Relaxed structures: Pnma SrCO3(101) on Fm-3m SrTe(100)

2 cells of SrCO3(101) on 5 of SrTe(100), with [10-1] along [01-3]; the film is strained by +3.4% and +2.8% in the plane and −1.9% along its normal. The learned potential PET-MAD placed the film on the substrate, for up to three pairs of terminations. DFT then relaxed up to 6 Å on each side of the interface, with the rest of the substrate held and the rest of the film rigid, and the same atoms of each slab alone.

The interface (32 C, 96 O, 62 Sr and 30 Te atoms), relaxed in r2SCAN+rVV10:
220
Lattice="4.723 9.446 0 -9.446 4.723 0 0 0 50.4" pbc="T T F"
Te -9.442 4.727 6.609
Te -4.719 4.727 6.609
Te 0.004 4.727 6.609
Te -4.719 9.45 6.609
Te 0.004 9.45 6.609
Sr -2.355 2.364 6.735
Sr -7.078 7.087 6.735
Sr -2.355 7.087 6.735
Sr 2.368 7.087 6.735
Sr -2.355 11.81 6.735
Te -2.358 2.365 9.994
Sr -9.439 4.728 9.951
Sr -4.716 4.728 9.951
Sr 0.007 4.728 9.951
Te -7.081 7.089 9.994
Te -2.358 7.089 9.994
Te 2.365 7.089 9.994
Sr -4.716 9.45 9.951
Sr 0.007 9.45 9.951
Te -2.358 11.812 9.994
Te 0 0 13.301
Sr -2.361 2.361 13.301
Te -4.723 4.723 13.301
Te 0 4.723 13.301
Sr -7.085 7.085 13.301
Sr -2.361 7.085 13.301
Sr 2.361 7.085 13.301
Te -4.723 9.446 13.301
Te 0 9.446 13.301
Sr -2.362 11.808 13.301
Sr 0 0 16.64
Te -2.361 2.361 16.64
Sr -4.723 4.723 16.64
Sr 0 4.723 16.64
Te -7.085 7.085 16.64
Te -2.361 7.085 16.64
Te 2.361 7.085 16.64
Sr -4.723 9.446 16.64
Sr 0 9.446 16.64
Te -2.362 11.808 16.64
Sr 2.305 7.052 19.862
Te 4.701 9.413 19.928
Te -4.734 9.453 19.944
Te -0.007 9.466 19.941
Sr -2.365 2.369 20.041
Te -4.718 4.731 20.026
Te -0.041 4.705 20.011
Sr -7.114 7.078 20.024
Sr -2.365 7.09 19.973
Sr -2.343 11.812 19.987
Te 2.198 7.061 23.052
Sr -4.729 14.013 23.136
Sr -4.91 9.438 23.218
Sr 0.03 9.545 23.245
Te -2.378 7.192 23.309
Sr -4.708 4.814 23.427
Te -7.21 7.018 23.393
Te -2.306 11.829 23.377
Te -2.297 2.271 23.524
Sr -0.113 4.651 23.482
O -4.862 10.258 25.568
O -0.373 9.825 25.811
O -4.534 4.832 25.969
O -4.93 12.454 26.004
O 0.217 4.699 26.073
C -4.336 11.315 26.105
Sr 2.179 6.542 26.19
O 1.715 9.1 26.249
Sr -2.645 8.526 26.306
C 0.451 8.964 26.331
C -4.021 5.9 26.491
O -4.719 6.977 26.606
Sr -0.932 12.201 26.746
C 0.967 3.894 26.763
O -3.279 11.149 26.826
O -2.797 5.93 26.884
O -0.048 7.913 26.909
O -7.23 8.849 26.866
Sr -0.752 0.698 26.962
O 0.43 2.914 27.425
O -7.408 4.854 27.632
O -2.698 2.469 27.735
Sr -1.423 4.602 28.37
Sr -6.382 7.115 28.439
C -7.832 3.994 28.477
C 1.543 10.989 28.468
O 2.574 6.642 28.648
O -2.334 9.003 28.718
O 0.274 10.936 28.728
O -4.354 13.428 28.839
O 2.313 10.046 28.919
O -2.312 12.538 28.95
C 2.028 5.645 29.255
C -2.812 7.964 29.321
Sr 0.278 8.337 29.4
Sr -4.312 10.806 29.353
O 0.748 5.624 29.454
O -4.066 7.917 29.599
O -2.016 7.011 29.679
O -6.68 9.418 29.712
O -1.066 3.045 30.519
O -3.095 3.988 30.487
O -5.805 5.433 30.519
O -7.839 6.37 30.537
Sr -5.437 2.747 30.841
Sr -0.741 0.372 30.86
C -2.308 3.041 30.879
C -7.038 5.415 30.899
O 1.839 8.09 31.382
O -0.811 9.589 31.381
O -2.884 10.451 31.382
O -5.534 11.951 31.381
O -2.767 2.062 31.582
Sr 1.126 4.01 31.643
O -7.489 4.423 31.582
Sr -3.597 6.371 31.643
C 2.665 7.158 31.741
C -2.058 9.52 31.741
O -1.086 5.714 32.441
O -5.809 8.076 32.441
O 2.268 6.195 32.502
O -2.455 8.557 32.502
C -1.478 4.749 33.201
C -6.201 7.111 33.201
Sr 0.063 7.895 33.299
Sr -4.66 10.256 33.299
O -0.775 0.401 33.359
O -5.498 2.762 33.359
O -0.654 3.816 33.56
O -2.725 4.675 33.56
O -5.377 6.178 33.56
O -7.448 7.037 33.56
C 3.518 8.832 34.03
C -1.205 11.194 34.03
Sr -2.811 2.089 34.098
Sr -7.534 4.451 34.098
O 2.276 8.765 34.391
O -0.383 10.257 34.394
O -2.447 11.126 34.391
O -5.106 12.618 34.394
O 0.475 6.267 35.295
O -1.597 7.139 35.292
O -4.248 8.629 35.295
O -6.32 9.5 35.292
Sr 0.835 3.496 35.587
Sr -3.888 5.857 35.587
C -0.768 6.205 35.656
C -5.491 8.566 35.656
O -1.32 1.771 36.125
O -3.97 3.271 36.125
O -6.043 4.133 36.125
O -8.693 5.632 36.125
O -1.203 5.189 36.326
O -5.926 7.551 36.326
Sr 2.689 7.137 36.387
Sr -2.034 9.498 36.387
C -0.494 0.839 36.485
C -5.217 3.201 36.485
O 0.477 8.842 37.184
O 3.831 9.322 37.246
O -4.246 11.203 37.184
O -0.892 11.684 37.246
C 0.085 7.876 37.945
C -4.638 10.238 37.945
Sr -3.097 1.576 38.042
Sr -7.82 3.937 38.042
O 0.788 3.528 38.102
O -3.935 5.889 38.102
O 0.909 6.943 38.303
O -1.161 7.803 38.304
O -3.814 9.305 38.303
O -5.884 10.164 38.304
C 0.359 2.513 38.773
C -4.364 4.875 38.773
Sr -1.248 5.217 38.842
Sr -5.971 7.578 38.842
O -3.556 3.933 39.127
O -8.279 6.294 39.127
O -0.871 2.492 39.168
O -5.594 4.854 39.168
O 2.066 9.375 40.043
O 0.054 10.353 40.039
O -2.657 11.736 40.043
O -4.669 12.715 40.039
Sr 2.445 6.679 40.31
Sr -2.278 9.04 40.31
C 0.822 9.371 40.364
C -3.901 11.733 40.364
O 0.348 5.011 40.862
O -2.38 6.382 40.862
O -4.375 7.372 40.862
O -7.103 8.743 40.862
O 0.316 8.341 40.961
O -4.407 10.703 40.961
C 1.104 4.029 41.234
C -3.619 6.391 41.234
Sr -0.474 0.863 41.309
Sr -5.197 3.224 41.309
O 0.653 3.118 42.009
O -4.07 5.479 42.009
O -2.532 2.665 42.309
O -7.255 5.027 42.309
Sr -1.421 4.883 42.723
Sr -6.144 7.245 42.723
C -3.065 1.584 42.804
C -7.788 3.946 42.804
O 2.5 6.798 42.888
O -2.223 9.16 42.888
O 2.384 9.997 43.022
O 0.394 10.977 43.013
O -2.339 12.358 43.022
O -4.329 13.339 43.013
Sr 0.347 8.408 43.36
Sr -4.376 10.769 43.36
C 1.978 5.764 43.494
C -2.745 8.126 43.494
O 0.728 5.798 43.781
O -1.973 7.143 43.786
O -3.995 8.159 43.781
O -6.696 9.504 43.786

The strained slab of Pnma SrCO3(101) alone (32 C, 96 O and 32 Sr atoms), relaxed in r2SCAN+rVV10:
160
Lattice="4.723 9.446 0 -9.446 4.723 0 0 0 32" pbc="T T F"
O 2.005 9.242 7.07
O -0.023 10.252 7.066
O -2.718 11.603 7.07
O -4.745 12.614 7.066
C 0.754 9.273 7.359
C -3.969 11.634 7.359
Sr 2.379 6.624 7.472
Sr -2.344 8.985 7.472
O 0.349 5.032 7.811
O -2.381 6.413 7.825
O -4.374 7.394 7.811
O -7.104 8.775 7.825
C 1.078 4 8.046
C -3.645 6.362 8.046
O 0.236 8.236 7.969
O -4.487 10.598 7.969
Sr -0.57 0.709 8.125
Sr -5.293 3.071 8.125
O 0.547 2.929 8.563
O -4.176 5.29 8.563
O -2.642 2.461 8.832
O -7.364 4.822 8.832
Sr -1.515 4.716 9.526
Sr -6.238 7.078 9.526
C -3.097 1.554 9.613
C -7.82 3.915 9.613
O 2.413 6.693 9.88
O -2.31 9.054 9.88
O 2.384 10.021 9.992
O 0.387 11.018 9.987
O -2.339 12.382 9.992
O -4.336 13.379 9.987
C 1.907 5.663 10.478
C -2.816 8.025 10.478
Sr 0.286 8.357 10.531
Sr -4.437 10.719 10.531
O 0.66 5.661 10.799
O -2.05 7.041 10.806
O -4.063 8.022 10.799
O -6.773 9.402 10.806
O -1.093 3.043 11.662
O -3.115 4.005 11.675
O -5.816 5.405 11.662
O -7.838 6.366 11.675
Sr -0.74 0.376 12.02
Sr -5.463 2.738 12.02
C -2.328 3.049 12.041
C -7.051 5.41 12.041
O 1.82 8.092 12.54
O -0.83 9.591 12.54
O -2.903 10.453 12.54
O -5.553 11.953 12.54
O -2.786 2.064 12.741
O -7.509 4.425 12.741
Sr 1.107 4.011 12.802
Sr -3.616 6.373 12.802
C 2.646 7.16 12.9
C -2.077 9.521 12.9
O -1.106 5.716 13.6
O -5.829 8.078 13.6
O 2.248 6.197 13.661
O -2.474 8.559 13.661
C -1.497 4.751 14.36
C -6.22 7.112 14.36
O -0.794 0.403 14.517
O -5.517 2.764 14.517
Sr 0.043 7.896 14.458
Sr -4.68 10.258 14.458
O -0.673 3.818 14.719
O -2.744 4.677 14.719
O -5.396 6.179 14.719
O -7.467 7.039 14.719
C 3.499 8.834 15.189
C -1.224 11.196 15.189
Sr -2.83 2.091 15.257
Sr -7.553 4.453 15.257
O 2.257 8.767 15.55
O -2.466 11.128 15.55
O -0.402 10.259 15.553
O -5.125 12.62 15.553
O 0.456 6.269 16.454
O -1.616 7.141 16.451
O -4.267 8.631 16.454
O -6.339 9.502 16.451
Sr 0.816 3.498 16.746
Sr -3.907 5.859 16.746
C -0.787 6.207 16.815
C -5.51 8.568 16.815
O -1.339 1.773 17.284
O -3.989 3.272 17.283
O -6.062 4.135 17.284
O -8.712 5.634 17.283
O -1.222 5.191 17.484
Sr 2.67 7.139 17.545
O -5.945 7.552 17.484
Sr -2.053 9.5 17.545
C -0.513 0.841 17.643
C -5.236 3.203 17.643
O 0.458 8.844 18.343
O -4.265 11.205 18.343
O 3.812 9.324 18.404
O -0.911 11.686 18.404
C 0.066 7.878 19.103
C -4.657 10.24 19.103
Sr -3.116 1.578 19.201
Sr -7.839 3.939 19.201
O 0.769 3.53 19.261
O -3.954 5.891 19.261
O 0.89 6.945 19.462
O -1.18 7.805 19.462
O -3.833 9.307 19.462
O -5.903 10.166 19.462
C 0.34 2.515 19.932
C -4.383 4.877 19.932
Sr -1.267 5.219 20
Sr -5.99 7.58 20
O -0.89 2.494 20.327
O -3.575 3.935 20.285
O -5.613 4.856 20.327
O -8.298 6.296 20.285
O 2.047 9.377 21.202
O 0.034 10.355 21.197
O -2.676 11.738 21.202
O -4.689 12.717 21.197
Sr 2.426 6.681 21.469
Sr -2.297 9.042 21.469
C 0.803 9.373 21.523
C -3.921 11.735 21.523
O 0.329 5.013 22.02
O -2.399 6.384 22.02
O -4.394 7.374 22.02
O -7.122 8.745 22.02
O 0.297 8.343 22.12
O -4.426 10.705 22.12
C 1.085 4.031 22.393
C -3.638 6.393 22.393
Sr -0.493 0.865 22.468
Sr -5.216 3.226 22.468
O 0.634 3.12 23.168
O -4.089 5.481 23.168
O -2.551 2.667 23.468
O -7.274 5.028 23.468
Sr -1.44 4.885 23.882
Sr -6.163 7.247 23.882
C -3.084 1.586 23.963
C -7.807 3.948 23.963
O 2.481 6.8 24.047
O -2.242 9.162 24.047
O 2.365 9.999 24.18
O 0.375 10.979 24.172
O -2.358 12.36 24.18
O -4.348 13.341 24.172
Sr 0.328 8.41 24.519
Sr -4.395 10.771 24.519
C 1.959 5.766 24.652
C -2.764 8.127 24.652
O 0.709 5.8 24.939
O -1.992 7.145 24.945
O -4.014 8.161 24.939
O -6.715 9.506 24.945
